Relaxed structures: Al0.25Ga0.75Sb/In0.875Al0.125As0.5625Sb0.4375 on AlAs0.125Sb0.875(001)

Each layer is strained to the substrate's lattice, and an alloy is one quasirandom cell.

Bulk In0.875Al0.125As0.5625Sb0.4375, strained in its (001) plane (2 Al, 9 As, 14 In and 7 Sb atoms), relaxed in r2SCAN+rVV10:
32
Lattice="8.6295 0 0 0 8.6295 0 0 0 12.7085" pbc="T T T"
In 0.129 4.228 0.816
In 0.032 0.064 0.901
In 4.173 4.346 0.922
Al 4.275 8.622 1.035
As 6.406 0.035 2.354
Sb 6.501 4.287 2.421
As 2.212 8.557 2.445
As 2.109 4.39 2.536
In 2.162 2.138 3.946
Al 2.076 6.495 3.857
In 6.571 6.581 3.969
In 6.454 2.057 4.064
As 0.155 6.504 5.413
As 0.038 2.134 5.501
As 4.264 2.138 5.523
Sb 4.199 6.481 5.453
In 0.098 4.335 6.983
In 0.117 8.615 7.007
In 4.21 0.08 7.122
In 4.223 4.225 7.101
As 2.124 0.038 8.678
Sb 6.511 0.036 8.673
As 2.129 4.276 8.687
Sb 6.502 4.274 8.691
In 2.172 6.491 10.139
In 2.092 2.134 10.267
In 6.429 6.479 10.351
In 6.565 2.144 10.493
Sb 0.053 6.48 11.923
As 0.091 2.126 11.975
Sb 4.235 6.599 12.025
Sb 4.249 2.055 12.063

A superlattice of the two layers (11 Al, 15 As, 17 Ga, 20 In and 33 Sb atoms), relaxed in r2SCAN:
96
Lattice="8.6295 0 0 0 8.6295 0 0 0 37.5052" pbc="T T T"
Ga 4.314 4.245 0.744
Ga 0.014 4.324 0.657
Al 0.041 8.618 0.681
Ga 4.288 0.062 0.798
Sb 6.497 4.315 2.243
Sb 2.137 0.013 2.314
Sb 2.142 4.3 2.256
Sb 6.499 8.625 2.254
Al 2.139 2.168 3.846
Ga 6.504 2.154 3.801
Al 2.157 6.46 3.817
Ga 6.478 6.472 3.799
Sb 4.34 2.163 5.351
Sb 8.616 2.161 5.397
Sb 4.332 6.466 5.355
Sb 8.617 6.467 5.364
Ga 4.329 4.316 6.9
Ga 8.617 4.324 6.92
Ga 4.327 8.628 6.9
Ga 8.619 8.619 6.916
Sb 2.163 4.322 8.436
Sb 2.159 8.619 8.445
Sb 6.467 4.317 8.456
Sb 6.471 8.626 8.466
Al 2.154 2.163 9.994
Ga 6.469 2.167 9.996
Ga 2.158 6.463 9.998
Ga 6.47 6.462 10
Sb 4.324 2.163 11.54
Sb 8.615 2.18 11.549
Sb 4.32 6.466 11.537
Sb 8.622 6.453 11.548
Al 8.608 0.005 13.078
Ga 4.319 4.316 13.087
Ga 8.621 4.315 13.134
Ga 4.331 8.628 13.065
Sb 2.17 0.001 14.572
Sb 6.452 0.007 14.649
Sb 2.183 4.315 14.652
Sb 6.441 4.312 14.678
Al 2.199 2.117 16.165
Ga 6.423 2.146 16.233
Al 2.183 6.515 16.166
Ga 6.438 6.488 16.203
Sb 0.021 2.129 17.662
Sb 0.003 6.499 17.666
Sb 4.282 2.049 17.823
Sb 4.302 6.592 17.773
In 0.107 4.311 19.368
In 4.197 4.345 19.408
In 0 0.003 19.462
Al 4.301 8.607 19.528
As 6.387 0.016 20.916
Sb 6.485 4.3 20.976
As 2.132 4.406 21.043
As 2.228 8.543 20.953
Al 2.093 6.496 22.4
In 2.164 2.139 22.465
In 6.549 6.576 22.548
In 6.452 2.059 22.608
As 0.045 2.135 24.045
As 0.16 6.504 23.961
Sb 4.185 6.482 24.038
As 4.258 2.137 24.074
In 0.1 4.334 25.547
In 0.116 8.616 25.571
In 4.209 0.088 25.7
In 4.22 4.216 25.677
As 2.119 0.04 27.26
Sb 6.514 0.037 27.26
As 2.127 4.275 27.268
Sb 6.504 4.273 27.273
In 2.169 6.491 28.73
In 2.092 2.135 28.86
In 6.429 6.477 28.95
In 6.567 2.146 29.093
Sb 0.056 6.475 30.534
As 0.097 2.129 30.58
Sb 4.227 6.598 30.633
Sb 4.244 2.058 30.672
In 0.042 0.067 32.223
In 0.14 4.223 32.151
In 4.161 4.347 32.254
Al 4.266 8.623 32.36
As 6.407 0.042 33.663
Sb 6.5 4.281 33.743
As 2.212 8.562 33.804
As 2.11 4.384 33.902
Al 2.063 6.496 35.229
In 2.17 2.135 35.344
In 6.584 6.587 35.271
In 6.453 2.053 35.39
As 0.12 6.511 36.795
Sb 4.233 6.491 36.794
As 0.01 2.124 36.887
As 4.302 2.13 36.927
